Relaxed structures from a DFT study of these cases:
- interstitial Ar in CuAl2 (I4/mcm)
- a neutral Al vacancy in CuAl2 (I4/mcm)
- Ar trapped at a vacancy of Al in CuAl2 (I4/mcm)
- a neutral Cu vacancy in CuAl2 (I4/mcm)
- Ar trapped at a vacancy of Cu in CuAl2 (I4/mcm)
- Ar migration by the interstitial mechanism in CuAl2 (I4/mcm)

They can include metastable forms, forms that only their symmetry keeps from distorting, and reference structures, such as a clean host or a free molecule. Many lattices were held, and may come from another functional. Learned potentials proposed many of the starting structures, and made any amorphous part.

A perfect crystal (CuAl2), loosely relaxed in r2SCAN+rVV10 with the lattice free:
{"group": "I4/mcm", "cell": {"a": 5.984, "c": 4.783}, "sites": [["Al", "8h", 0.1592, 0.3408, 0.5], ["Cu", "4a", 0, 0, 0.25]]}

A supercell (64 Al, 1 Ar and 32 Cu atoms), relaxed in r2SCAN:
97
Lattice="0 -11.996 0 11.996 0 0 -5.998 -5.998 9.5943" pbc="T T T"
Al 4.001 -10.994 0.016
Al 0.972 -9.921 0.02
Al 6.941 -9.936 0.006
Al 5.059 -8.054 0.005
Al 11.026 -8.066 0.018
Al 8 -6.995 0.016
Al 4.076 -5.085 -0.001
Al 6.928 -3.969 0.018
Al 5.073 -2.027 0.02
Al 9.866 -5.129 0.102
Al 1.548 -4.544 0.089
Al 10.448 -1.447 0.09
Al 2.135 -0.864 0.104
Cu 0.001 -11.983 1.208
Cu 5.993 -11.979 1.213
Cu 3.016 -9.002 1.213
Cu 8.983 -8.986 1.214
Cu 0.003 -6.006 1.206
Cu 6.009 -6.012 1.214
Cu 3.011 -2.998 1.208
Cu 8.988 -2.995 1.206
Al 3.961 -12.968 2.391
Al 2.027 -11.034 2.391
Al 7.995 -10.99 2.423
Al -0.96 -9.935 2.408
Al 5.055 -9.94 2.405
Al 0.96 -8.057 2.406
Al 6.944 -8.051 2.406
Al 4.005 -7 2.423
Al 9.971 -6.957 2.392
Al 8.038 -5.024 2.392
Al 5.059 -3.959 2.407
Al -0.939 -3.938 2.401
Al 0.939 -2.059 2.401
Al 6.938 -2.039 2.406
Al 9.874 -12.872 2.571
Al 2.123 -5.122 2.57
Cu -0.015 -11.991 3.592
Cu 5.987 -12 3.598
Cu 2.995 -9.008 3.598
Cu 9.004 -8.984 3.602
Cu 0.015 -6.004 3.593
Cu 6.011 -5.991 3.602
Cu 3.004 -3.014 3.592
Cu 8.991 -2.984 3.593
Al 3.874 -11.121 4.615
Al 8.123 -6.872 4.616
Al -0.944 -14.051 4.791
Al 5.042 -14.058 4.79
Al 1.986 -13.009 4.778
Al 8.029 -12.948 4.801
Al -2.047 -11.027 4.802
Al 0.937 -9.954 4.79
Al 6.944 -9.942 4.791
Al 5.053 -8.051 4.791
Al -0.937 -8.04 4.793
Al 2.047 -6.966 4.8
Al -1.986 -4.985 4.779
Al 3.968 -5.045 4.801
Al 0.944 -3.943 4.791
Al 6.955 -3.936 4.793
Cu -2.986 -14.982 5.981
Cu 2.986 -15.008 5.979
Cu -0.013 -12.009 5.979
Cu 5.996 -12.005 5.986
Cu -2.991 -8.997 5.99
Cu 2.99 -8.999 5.986
Cu 0.013 -5.985 5.981
Cu 5.998 -5.99 5.99
Al -3.871 -11.125 7.098
Al 4.437 -10.557 7.102
Al -4.431 -7.431 7.104
Al 3.868 -6.868 7.097
Al -0.94 -15.935 7.177
Al 5.034 -15.92 7.172
Al 0.942 -14.053 7.178
Al 6.965 -14.065 7.173
Al 3.915 -13.08 7.197
Al -2 -12.993 7.172
Al 1.915 -11.081 7.197
Al -0.927 -9.962 7.173
Al 0.928 -8.031 7.173
Al -1.912 -6.913 7.2
Al 2.001 -4.998 7.172
Al -3.913 -4.911 7.2
Cu -2.961 -14.991 8.394
Cu 2.964 -14.995 8.393
Cu 6.002 -12.085 8.395
Cu -0.001 -12.031 8.393
Cu -2.905 -8.998 8.398
Cu 2.908 -8.993 8.395
Ar 5.999 -8.987 8.365
Cu 0.003 -5.96 8.394
Cu 5.997 -5.901 8.398
Al 3.912 -16.916 9.593
Al -3.91 -13.069 9.592
Al 1.924 -6.909 9.592

A supercell (63 Al and 32 Cu atoms), relaxed in r2SCAN:
95
Lattice="0 -11.996 0 11.996 0 0 -5.998 -5.998 9.5943" pbc="T T T"
Al 3.951 -11.029 0.001
Al 0.959 -9.963 0
Al 6.936 -9.936 -0.001
Al 5.022 -8.023 0
Al 9.949 -5.068 -0.001
Al 3.926 -5.016 0
Al 6.963 -3.959 0
Al 5.072 -2.033 0.001
Al 11.039 -2.043 -0.001
Al 2.068 -0.953 -0.001
Al 8.052 -0.953 0
Cu 0.002 -12.013 1.196
Cu 6.007 -11.983 1.203
Cu 2.99 -8.981 1.201
Cu 8.984 -9.007 1.197
Cu -0.033 -6.03 1.19
Cu 5.982 -5.989 1.199
Cu 3.034 -2.965 1.194
Cu 9.013 -3.002 1.199
Al 1.985 -4.986 2.294
Al 3.973 -12.944 2.407
Al 9.94 -12.94 2.409
Al 2.04 -11.038 2.396
Al 8.04 -11.038 2.405
Al -0.961 -9.969 2.4
Al 5.047 -9.943 2.404
Al 0.935 -8.062 2.406
Al 6.946 -8.046 2.403
Al 9.945 -6.973 2.404
Al 3.933 -6.933 2.414
Al 8.039 -5.041 2.395
Al -0.926 -3.962 2.385
Al 5.063 -3.934 2.408
Al 0.96 -2.074 2.385
Al 6.97 -2.038 2.403
Cu 0.006 -12.014 3.595
Cu 6.005 -11.996 3.607
Cu 3.002 -8.995 3.6
Cu 8.999 -9.003 3.604
Cu 0.003 -6.008 3.583
Cu 5.996 -6.002 3.598
Cu 3.003 -3.007 3.584
Cu 9.014 -3.006 3.598
Al -0.941 -14.056 4.787
Al 5.044 -14.043 4.797
Al 2.052 -12.954 4.797
Al 8.054 -12.942 4.808
Al -2.053 -11.051 4.807
Al 3.956 -11.05 4.795
Al 0.959 -9.957 4.797
Al 6.981 -9.977 4.802
Al 5.057 -8.057 4.806
Al -0.953 -8.046 4.797
Al 8.05 -6.956 4.795
Al 2.053 -6.945 4.786
Al -2.042 -5.053 4.799
Al 3.944 -5.056 4.785
Al 0.979 -3.983 4.79
Al 6.957 -3.959 4.797
Cu -2.996 -14.994 5.995
Cu 2.998 -15.003 5.987
Cu -0.003 -12.001 5.993
Cu 6.005 -12.002 6.009
Cu -2.991 -9.002 6.01
Cu 3.016 -9.004 5.998
Cu 0.004 -6.002 5.989
Cu 6.004 -6.016 5.995
Al 5.036 -15.968 7.191
Al -0.952 -15.944 7.19
Al 6.932 -14.061 7.185
Al 0.945 -14.045 7.189
Al 3.945 -12.971 7.186
Al -2.065 -12.932 7.18
Al 2.04 -11.039 7.198
Al 5.072 -9.958 7.208
Al -0.936 -9.933 7.187
Al 6.959 -8.072 7.208
Al 0.971 -8.037 7.193
Al -2.026 -6.947 7.19
Al 3.942 -6.943 7.184
Al -3.957 -5.041 7.198
Al 2.04 -5.043 7.189
Al -4.013 -10.983 7.299
Cu -3.009 -14.98 8.394
Cu 2.985 -15.006 8.39
Cu -0.017 -11.988 8.393
Cu 5.962 -12.032 8.399
Cu -2.968 -8.965 8.404
Cu 3.015 -9 8.397
Cu 0.009 -5.986 8.396
Cu 6 -6.015 8.394
Al 3.951 -17.05 9.593
Al 5.03 -14.07 9.592
Al -3.983 -12.925 9.593
Al 2.032 -12.949 9.592

A supercell (63 Al, 1 Ar and 32 Cu atoms), relaxed in r2SCAN:
96
Lattice="0 -11.996 0 11.996 0 0 -5.998 -5.998 9.5943" pbc="T T T"
Al 3.992 -10.999 -0.001
Al 9.873 -5.129 0
Ar 0.633 -3.637 0.001
Al 5.11 -2.019 0
Al 8.009 -0.945 0
Cu 0.022 -12.035 1.214
Cu 6.018 -11.978 1.208
Cu 2.986 -8.988 1.192
Cu 8.978 -9.017 1.201
Cu -0.062 -6.122 1.222
Cu 5.986 -5.985 1.192
Cu 9.032 -3.021 1.214
Cu 3.117 -2.937 1.219
Al 3.984 -12.924 2.422
Al 2.04 -11.042 2.4
Al 8.04 -11.039 2.414
Al -0.973 -9.988 2.403
Al 5.047 -9.948 2.394
Al 0.928 -8.095 2.42
Al 6.949 -8.048 2.393
Al 3.991 -6.993 2.404
Al 9.922 -6.983 2.42
Al 2.095 -5.097 2.443
Al 8.041 -5.038 2.401
Al 5.094 -3.928 2.42
Al 6.988 -2.027 2.407
Al 9.94 -12.938 2.508
Al -0.989 -3.976 2.53
Al 0.975 -2.013 2.53
Cu 0.008 -11.982 3.631
Cu 6.01 -11.997 3.607
Cu 2.996 -9.009 3.577
Cu 8.999 -9.008 3.603
Cu 0.009 -6.011 3.589
Cu 6.007 -6 3.577
Cu 3.01 -3.012 3.587
Cu 8.986 -3.002 3.633
Al -0.94 -14.052 4.821
Al 5.045 -14.043 4.796
Al 2.065 -12.941 4.838
Al 8.053 -12.947 4.819
Al 3.945 -11.062 4.754
Al -2.045 -11.049 4.817
Al 6.961 -9.959 4.78
Al 0.95 -9.947 4.796
Al 5.055 -8.057 4.771
Al -0.953 -8.044 4.796
Al 2.052 -6.952 4.775
Al 8.061 -6.943 4.753
Al -2.055 -5.063 4.84
Al 3.95 -5.055 4.773
Al 0.961 -3.963 4.811
Al 6.949 -3.951 4.796
Cu -2.998 -15.004 6.014
Cu 2.999 -15.007 5.985
Cu 0.012 -11.993 6.014
Cu 6.01 -12.008 6.005
Cu -2.987 -9.007 6.003
Cu 2.986 -9.005 5.96
Cu 0.01 -6.001 5.989
Cu 6.001 -5.987 5.959
Al -3.901 -11.092 7.15
Al 5.011 -9.972 7.063
Al 6.974 -8.009 7.063
Al 3.941 -6.941 7.084
Al 5.026 -15.985 7.185
Al -0.95 -15.946 7.199
Al 6.927 -14.091 7.172
Al 0.951 -14.044 7.197
Al -2.005 -12.988 7.187
Al 3.925 -12.981 7.17
Al 2.044 -11.036 7.191
Al -0.903 -9.925 7.172
Al 0.991 -8.025 7.189
Al -2.015 -6.924 7.173
Al -3.959 -5.042 7.19
Al 2.041 -5.042 7.178
Cu -3.012 -14.984 8.399
Cu 2.98 -15.015 8.384
Cu 5.934 -12.115 8.373
Cu -0.01 -11.983 8.4
Cu 3.038 -9.019 8.378
Cu -2.877 -8.936 8.371
Cu 0.02 -5.979 8.391
Cu 6.02 -6.033 8.378
Al 3.943 -17.006 9.591
Al -5.04 -15.974 9.593
Al 0.94 -15.935 9.593
Al 5.017 -14.108 9.592
Al -0.962 -14.033 9.592
Al 2.001 -12.989 9.592
Al -3.98 -12.945 9.593
Al -2.052 -11.016 9.593
Al 0.979 -9.955 9.593
Al 4.655 -7.654 9.593
Al -3.869 -6.876 9.592

A supercell (64 Al and 31 Cu atoms), relaxed in r2SCAN:
95
Lattice="0 -11.996 0 11.996 0 0 -5.998 -5.998 9.5943" pbc="T T T"
Al 3.941 -11.049 -0.001
Al 9.952 -11.036 0.006
Al 5.034 -8.035 0.005
Al 11.056 -7.995 0.011
Al 1.993 -6.935 0.021
Al 10 -5.061 0.022
Al 0.939 -4.005 0.011
Al 6.961 -3.962 0.005
Al 2.042 -0.96 0.004
Cu 0 -11.996 1.199
Cu 5.998 -11.996 1.199
Cu 2.986 -8.984 1.2
Cu 9.012 -8.981 1.202
Cu 5.998 -5.998 1.2
Cu 2.983 -3.014 1.197
Cu 9.009 -3.011 1.2
Al 3.949 -12.953 2.4
Al 9.96 -12.96 2.395
Al 2.036 -11.032 2.395
Al 8.047 -11.039 2.401
Al -0.944 -9.937 2.406
Al 5.05 -9.94 2.399
Al 0.935 -7.994 2.38
Al 6.957 -8.04 2.394
Al 3.949 -6.953 2.406
Al 9.999 -6.937 2.39
Al 2 -5.058 2.389
Al 8.048 -5.043 2.405
Al -0.937 -4 2.379
Al 5.038 -3.955 2.392
Al 0.945 -2.058 2.406
Al 6.945 -2.055 2.4
Cu 0.001 -5.996 3.534
Cu 0.001 -11.995 3.602
Cu 5.999 -11.994 3.6
Cu 2.997 -9 3.599
Cu 8.996 -8.992 3.6
Cu 5.999 -5.996 3.602
Cu 3 -3.002 3.598
Cu 8.999 -2.995 3.599
Al -0.949 -14.048 4.795
Al 5.038 -14.036 4.8
Al 2.057 -12.943 4.802
Al 8.044 -12.949 4.801
Al -2.056 -11.048 4.802
Al 3.953 -11.041 4.801
Al 6.958 -9.954 4.8
Al 0.949 -9.943 4.796
Al -0.952 -8.027 4.781
Al 5.044 -8.047 4.803
Al 2.031 -6.949 4.784
Al 8.059 -6.937 4.796
Al 3.936 -5.058 4.795
Al -2.032 -5.047 4.783
Al 0.952 -3.969 4.782
Al 6.951 -3.947 4.804
Cu -3 -14.996 5.997
Cu 2.998 -14.994 5.997
Cu 0 -11.996 5.997
Cu 6 -11.994 6.006
Cu -2.998 -8.998 5.997
Cu 2.999 -8.996 5.997
Cu -0.002 -6 5.987
Cu 5.997 -5.998 5.997
Al -0.954 -15.949 7.192
Al 5.057 -15.933 7.198
Al 0.947 -14.053 7.192
Al 6.948 -14.028 7.208
Al -2.053 -12.945 7.198
Al 3.968 -12.949 7.211
Al -3.969 -11.044 7.212
Al 2.051 -11.047 7.199
Al 5.046 -9.965 7.21
Al -0.949 -9.94 7.193
Al 6.936 -8.06 7.197
Al 0.952 -8.045 7.192
Al -2.042 -6.958 7.193
Al 3.947 -6.952 7.191
Al -3.949 -5.045 7.191
Al 2.04 -5.039 7.193
Cu -2.997 -14.993 8.395
Cu 3.002 -14.996 8.395
Cu -0.001 -11.997 8.392
Cu -3.005 -8.997 8.394
Cu 2.995 -9 8.395
Cu -0.002 -5.999 8.392
Cu 5.996 -5.999 8.392
Cu 5.995 -11.998 8.459
Al -5.045 -15.943 9.588
Al 0.957 -15.945 9.593
Al 2.059 -12.939 9.587
Al -2.062 -11.055 9.588
Al 5.045 -8.051 9.589
Al -0.957 -8.047 9.592
Al 2.055 -6.945 9.593

A supercell (64 Al, 1 Ar and 31 Cu atoms), relaxed in r2SCAN:
96
Lattice="0 -11.996 0 11.996 0 0 -5.998 -5.998 9.5943" pbc="T T T"
Al 6.912 -10.069 0.002
Al 4.915 -8.065 0.008
Al 2.002 -6.944 0.008
Cu 0.045 -11.996 1.199
Cu 5.964 -11.996 1.2
Cu 9.006 -9.085 1.203
Cu 2.988 -9.014 1.196
Cu 5.925 -5.994 1.202
Ar 9.147 -6.001 1.187
Cu 2.989 -2.98 1.203
Cu 9.001 -2.908 1.203
Al 3.942 -12.938 2.405
Al 9.978 -12.926 2.421
Al 8.03 -11.069 2.418
Al 2.06 -11.045 2.405
Al -0.922 -10.099 2.41
Al 5.006 -9.983 2.415
Al 1.081 -8.031 2.391
Al 3.922 -6.956 2.418
Al 2.014 -5.045 2.398
Al 4.924 -3.925 2.396
Al 1.023 -1.986 2.428
Al 6.903 -1.934 2.403
Al 6.887 -8.115 2.497
Al -1.424 -7.576 2.497
Al 7.471 -4.473 2.479
Al -0.846 -3.841 2.511
Cu 0.011 -5.993 3.534
Cu 0.023 -12.004 3.622
Cu 5.988 -11.982 3.617
Cu 3.011 -9.008 3.611
Cu 9.009 -9.018 3.614
Cu 5.995 -5.996 3.614
Cu 3.005 -2.987 3.617
Cu 8.993 -2.979 3.609
Al -0.961 -14.042 4.792
Al 4.998 -13.982 4.829
Al 2.068 -12.938 4.815
Al 8.026 -12.943 4.813
Al -2.05 -11.076 4.821
Al 3.95 -11.046 4.802
Al 1.005 -9.989 4.813
Al 6.978 -9.959 4.794
Al 5.042 -8.027 4.79
Al 2.042 -6.951 4.795
Al 8.07 -6.936 4.811
Al -2.04 -5.064 4.767
Al 3.93 -5.046 4.804
Al 0.968 -3.987 4.774
Al -0.876 -8.112 4.982
Al 6.878 -3.869 4.959
Cu -3.011 -14.995 5.99
Cu 2.992 -14.995 6
Cu 0 -12.008 6
Cu 6.006 -11.981 6.013
Cu -2.983 -9.009 6.001
Cu 3.01 -8.985 5.996
Cu 0.004 -6.01 5.979
Cu 5.995 -5.981 5.994
Al 0.877 -14.127 7.023
Al 5.121 -9.877 7.01
Al -1.013 -16.012 7.174
Al 5.042 -15.937 7.201
Al 6.958 -14.008 7.215
Al -2.065 -12.951 7.191
Al 3.965 -12.933 7.223
Al -3.947 -11.05 7.205
Al 2.063 -11.049 7.185
Al -0.944 -9.954 7.207
Al 0.978 -8.035 7.202
Al 7.01 -7.994 7.189
Al -2.053 -6.943 7.196
Al 3.95 -6.922 7.178
Al -3.935 -5.051 7.178
Al 2.035 -5.056 7.185
Cu -3.001 -15.001 8.377
Cu 2.993 -15.011 8.384
Cu -0.008 -11.992 8.382
Cu -2.98 -8.987 8.386
Cu 3.006 -8.979 8.385
Cu -0.012 -6.01 8.377
Cu 6.02 -5.983 8.373
Cu 6.005 -11.996 8.454
Al 5.152 -14.154 9.481
Al 1.459 -13.528 9.508
Al 4.585 -10.411 9.502
Al 0.893 -9.881 9.505
Al 3.973 -17.062 9.57
Al -2.056 -17.048 9.582
Al -4.973 -16.011 9.563
Al -2.079 -11.043 9.579
Al -4.913 -9.948 9.588
Al -0.992 -8.006 9.575
Al 5.07 -7.888 9.583
Al -3.937 -6.945 9.582
Al 2.036 -6.92 9.575

A supercell (64 Al, 1 Ar and 31 Cu atoms), relaxed in r2SCAN:
96
Lattice="0 -11.996 0 11.996 0 0 -5.998 -5.998 9.5943" pbc="T T T"
Al 3.953 -11.064 0.026
Al 0.891 -9.873 0.04
Al 6.962 -3.951 0.001
Al 5.023 -2.057 0.024
Al 2.048 -0.956 0.013
Al 4.08 -4.927 0.092
Cu 0.006 -11.995 1.196
Cu 5.996 -12.007 1.197
Cu 2.974 -8.967 1.178
Cu 8.948 -8.999 1.196
Ar 0.917 -6.305 1.156
Cu 6.074 -5.991 1.209
Cu 2.933 -3.045 1.231
Cu 8.978 -3.002 1.194
Al 4.064 -7.006 2.349
Al 9.941 -12.961 2.403
Al 3.96 -12.934 2.381
Al 8.034 -11.051 2.406
Al 2.06 -11.045 2.391
Al -1.11 -10.067 2.366
Al 5.043 -9.942 2.373
Al 6.955 -8.041 2.411
Al 9.951 -6.974 2.433
Al 8.072 -5.041 2.41
Al -1.027 -4.01 2.435
Al 0.904 -2.107 2.385
Al 6.966 -2.028 2.391
Al 5.093 -3.906 2.457
Al 0.817 -8.409 2.794
Al 2.432 -4.978 2.795
Cu 0.004 -12.01 3.588
Cu 5.997 -11.98 3.57
Cu 3.037 -8.975 3.591
Cu 8.982 -9.016 3.616
Cu 6.015 -5.991 3.615
Cu 8.976 -3.002 3.599
Cu 3.037 -2.859 3.644
Cu -0.027 -6.023 3.663
Al -0.939 -14.092 4.726
Al 5.072 -14.015 4.799
Al 8.025 -12.968 4.784
Al 2.058 -12.896 4.803
Al -2.066 -11.081 4.803
Al 3.961 -11.009 4.773
Al 6.947 -9.949 4.781
Al 5.064 -8.036 4.799
Al 8.066 -6.966 4.795
Al 2.061 -6.898 4.817
Al -2.061 -5.065 4.827
Al 0.92 -3.972 4.806
Al 6.954 -3.952 4.798
Al 0.98 -10.003 4.9
Al -0.969 -8.064 4.854
Al 4.037 -4.989 4.918
Cu 5.987 -11.979 5.935
Cu -3.02 -15.019 5.987
Cu 2.974 -14.975 6
Cu 0.024 -11.999 5.976
Cu -3 -9.035 6.015
Cu 3.001 -8.958 5.985
Cu 6.014 -5.992 6.016
Cu -0.018 -6.014 6.054
Al -1.93 -13.022 6.999
Al 5.04 -9.903 7.148
Al -0.954 -15.978 7.201
Al 5.04 -15.908 7.22
Al 0.922 -14.049 7.182
Al 6.915 -14.019 7.192
Al 3.931 -12.917 7.152
Al -3.951 -11.074 7.173
Al 2.061 -11.023 7.218
Al -0.935 -9.956 7.202
Al 0.955 -8.046 7.211
Al 6.961 -8.01 7.169
Al -2.048 -6.965 7.223
Al 3.94 -6.922 7.189
Al -3.954 -5.073 7.189
Al 2.023 -5.046 7.2
Cu 5.947 -11.939 8.314
Cu -2.996 -15.117 8.368
Cu 2.921 -15.005 8.371
Cu -0.001 -12.003 8.39
Cu -2.978 -8.994 8.402
Cu 2.992 -8.982 8.383
Cu -0.005 -6.024 8.418
Cu 6.002 -5.945 8.4
Al -3.407 -12.927 9.095
Al -5.162 -9.689 9.355
Al 4.874 -14.043 9.474
Al 3.923 -17.035 9.567
Al 0.946 -15.991 9.587
Al -0.895 -14.081 9.554
Al 2.069 -12.94 9.588
Al 3.994 -11.027 9.584
Al 4.922 -7.923 9.587
Al 2.045 -6.95 9.593

A supercell (64 Al, 1 Ar and 31 Cu atoms), relaxed in r2SCAN:
96
Lattice="0 -11.996 0 11.996 0 0 -5.998 -5.998 9.5943" pbc="T T T"
Al 3.952 -11.022 0.009
Al 6.956 -9.948 0.008
Al 5.032 -8.041 0.008
Al 5.077 -2.027 0.001
Al 11.074 -2.028 0.026
Al 8.047 -0.937 0.023
Al 7.963 -7.081 0.088
Cu 0.008 -11.962 1.191
Cu 5.988 -11.985 1.199
Cu 2.987 -8.983 1.2
Cu 9.028 -9.021 1.217
Cu 5.977 -6.001 1.208
Ar -0.723 -5.226 1.205
Cu 3.017 -3.035 1.179
Cu 9.005 -2.998 1.203
Al 1.087 -1.956 2.307
Al 3.95 -12.955 2.387
Al 9.939 -12.938 2.415
Al 8.023 -11.07 2.4
Al 2.046 -11.025 2.391
Al -0.93 -9.929 2.407
Al 5.029 -9.946 2.39
Al 6.938 -8.081 2.438
Al 0.956 -7.972 2.406
Al 3.993 -6.996 2.405
Al 8.047 -5.08 2.376
Al 5.047 -3.961 2.397
Al 6.935 -2.045 2.376
Al 2.156 -5.082 2.509
Al 9.822 -7.114 2.635
Al -0.854 -3.485 2.931
Cu -0.004 -12.011 3.592
Cu 5.982 -12.002 3.571
Cu 8.968 -9.117 3.638
Cu 3 -8.985 3.597
Cu 6.017 -6.001 3.605
Cu 3.018 -2.977 3.604
Cu 8.921 -3.02 3.608
Cu 0.04 -6.006 3.676
Al 0.952 -9.924 4.736
Al 5.052 -14.049 4.764
Al 8.022 -12.972 4.775
Al 2.052 -12.931 4.783
Al -2.054 -11.094 4.812
Al 3.959 -11.024 4.777
Al 6.928 -9.967 4.787
Al -0.917 -8.049 4.842
Al 5.048 -8.041 4.794
Al 8.027 -6.988 4.827
Al 2.07 -6.941 4.833
Al -2.057 -5.099 4.821
Al 3.956 -5.039 4.797
Al 6.935 -3.962 4.805
Al 0.96 -3.95 4.856
Al -0.999 -13.954 4.99
Cu 5.998 -12.009 5.933
Cu -3.018 -15.013 6.003
Cu 2.989 -14.988 5.994
Cu -0.007 -11.982 5.999
Cu -2.974 -9.018 5.996
Cu 3.023 -8.978 5.994
Cu 5.998 -5.993 5.997
Cu 0.017 -5.997 6.06
Al 1.969 -11.001 7.014
Al 3.953 -12.96 7.131
Al -0.97 -15.953 7.215
Al 5.041 -15.943 7.197
Al 6.941 -14.059 7.163
Al 0.937 -14.046 7.209
Al -3.946 -11.076 7.152
Al -0.895 -9.937 7.183
Al 5.106 -9.931 7.169
Al 0.984 -8.021 7.22
Al 6.997 -8.012 7.158
Al -2.025 -6.922 7.204
Al 3.965 -6.933 7.192
Al 2.055 -5.051 7.227
Al -3.953 -5.04 7.202
Al -2.071 -12.94 7.265
Cu 6.005 -12.027 8.319
Cu -3.009 -14.991 8.399
Cu 2.98 -15.012 8.386
Cu 0.019 -11.988 8.403
Cu -2.87 -8.96 8.352
Cu 3.028 -8.927 8.39
Cu 0.009 -5.981 8.422
Cu 6.004 -6.006 8.388
Al 3.516 -11.151 9.066
Al -4.888 -9.786 9.332
Al 5.069 -14.122 9.5
Al 3.963 -17.04 9.593
Al -5.009 -15.968 9.589
Al -4.022 -12.951 9.587
Al -2.066 -11.066 9.587
Al 0.956 -9.939 9.584
Al -3.909 -6.929 9.553

A supercell (64 Al, 1 Ar and 31 Cu atoms), relaxed in r2SCAN:
96
Lattice="0 -11.996 0 11.996 0 0 -5.998 -5.998 9.5943" pbc="T T T"
Al 7.997 -7.002 0.002
Al 3.975 -4.983 0.011
Al 6.965 -3.946 0
Ar 0.665 -3.599 0.005
Al 5.107 -2.008 0.001
Al 10.643 -1.655 0.001
Al 2.131 -0.865 0
Cu 0.019 -12.036 1.215
Cu 6.012 -11.973 1.206
Cu 2.983 -8.982 1.187
Cu 8.949 -9.041 1.208
Al -0.043 -6.047 1.185
Cu 5.998 -5.984 1.196
Cu 9.018 -3.006 1.213
Cu 3.131 -2.914 1.235
Al 3.986 -12.904 2.429
Al 2.035 -11.039 2.403
Al 8.027 -11.046 2.426
Al -1.004 -10.012 2.406
Al 5.047 -9.949 2.397
Al 0.931 -8.177 2.446
Al 6.941 -8.05 2.401
Al 4.015 -7.009 2.402
Al 9.858 -7.025 2.435
Al 8.042 -5.027 2.395
Al 5.098 -3.926 2.429
Al 6.976 -2.016 2.406
Al 9.934 -12.929 2.511
Al 2.214 -5.066 2.509
Al 1.001 -1.984 2.531
Al -0.991 -3.853 2.573
Cu 0.014 -5.997 3.545
Cu 0.003 -11.976 3.638
Cu 6.006 -11.992 3.612
Cu 3.007 -9.008 3.579
Cu 8.989 -9.023 3.616
Cu 6.013 -5.998 3.583
Cu 3.023 -2.977 3.608
Cu 8.96 -2.99 3.635
Al -0.951 -14.038 4.83
Al 5.044 -14.031 4.81
Al 2.061 -12.928 4.848
Al 8.041 -12.94 4.828
Al -2.051 -11.054 4.828
Al 3.948 -11.055 4.767
Al 6.958 -9.963 4.795
Al 0.951 -9.945 4.804
Al 5.061 -8.056 4.777
Al -0.957 -8.044 4.794
Al 2.055 -6.936 4.761
Al 8.059 -6.949 4.766
Al -2.057 -5.063 4.817
Al 3.961 -5.039 4.792
Al 0.959 -3.945 4.812
Al 6.937 -3.947 4.795
Cu -3.007 -15.008 6.008
Cu 2.995 -14.995 5.997
Cu 0.007 -11.989 6.02
Cu 6.002 -12.005 6.016
Cu -2.985 -9.008 6.013
Cu 2.986 -8.992 5.955
Cu 0.004 -5.996 5.97
Cu 6.001 -5.985 5.963
Al 5.014 -9.961 7.07
Al 6.971 -8.013 7.064
Al 3.937 -6.929 7.084
Al -0.955 -15.952 7.182
Al 5.014 -15.994 7.192
Al 6.916 -14.104 7.173
Al 0.935 -14.045 7.2
Al -2.012 -12.987 7.183
Al 3.907 -12.976 7.188
Al -3.909 -11.091 7.156
Al 2.034 -11.02 7.186
Al -0.903 -9.922 7.181
Al 0.982 -8.012 7.172
Al -2.015 -6.923 7.165
Al -3.963 -5.048 7.188
Al 2.029 -5.043 7.166
Cu -3.012 -15.001 8.387
Cu 2.944 -15.03 8.385
Cu 5.92 -12.152 8.39
Cu -0.012 -11.981 8.402
Cu 3.022 -8.99 8.366
Cu -2.871 -8.928 8.376
Cu 0.011 -5.98 8.382
Cu 6.019 -6.043 8.381
Al -3.884 -12.942 9.527
Al 3.803 -11.073 9.52
Al -2.001 -16.991 9.589
Al 3.937 -17.013 9.587
Al -5.03 -15.988 9.59
Al 0.918 -15.943 9.59
Al 4.973 -14.202 9.566
Al -0.964 -14.028 9.585
Al 1.998 -6.937 9.588
